Relaxed structures from a DFT study of gaseous AlCl2(SH); name: dichloro(sulfanyl)aluminium

They can include metastable forms and fragments. An ion may have rearranged or come apart. Learned potentials proposed many of the starting structures.

The neutral form of AlCl2(SH) (1 Al, 2 Cl, 1 H and 1 S atoms, singlet), relaxed in ωB97X-D3(BJ):
5
pbc="F F F"
Al 0.461 -0.039 -0.253
Cl -0.249 1.155 -1.797
Cl 2.395 -0.782 -0.324
S -0.786 -0.518 1.432
H -1.819 0.184 0.942

The cation of AlCl2(SH) (1 Al, 2 Cl, 1 H and 1 S atoms, charge +1, doublet), relaxed in ωB97X-D3(BJ):
5
pbc="F F F"
Al 0.598 0.178 -0.432
Cl -0.007 1.619 -1.719
Cl 1.985 -1.273 -0.17
S -0.851 0.181 1.425
H -1.725 -0.706 0.895

The anion of AlCl2(SH) (1 Al, 2 Cl, 1 H and 1 S atoms, charge -1, doublet), relaxed in ωB97X-D3(BJ):
5
pbc="F F F"
Al 0.247 -0.468 -0.584
Cl -0.102 1.397 -1.7
Cl 2.399 -0.674 -0.211
S -0.665 -0.276 1.487
H -1.88 0.021 1.009
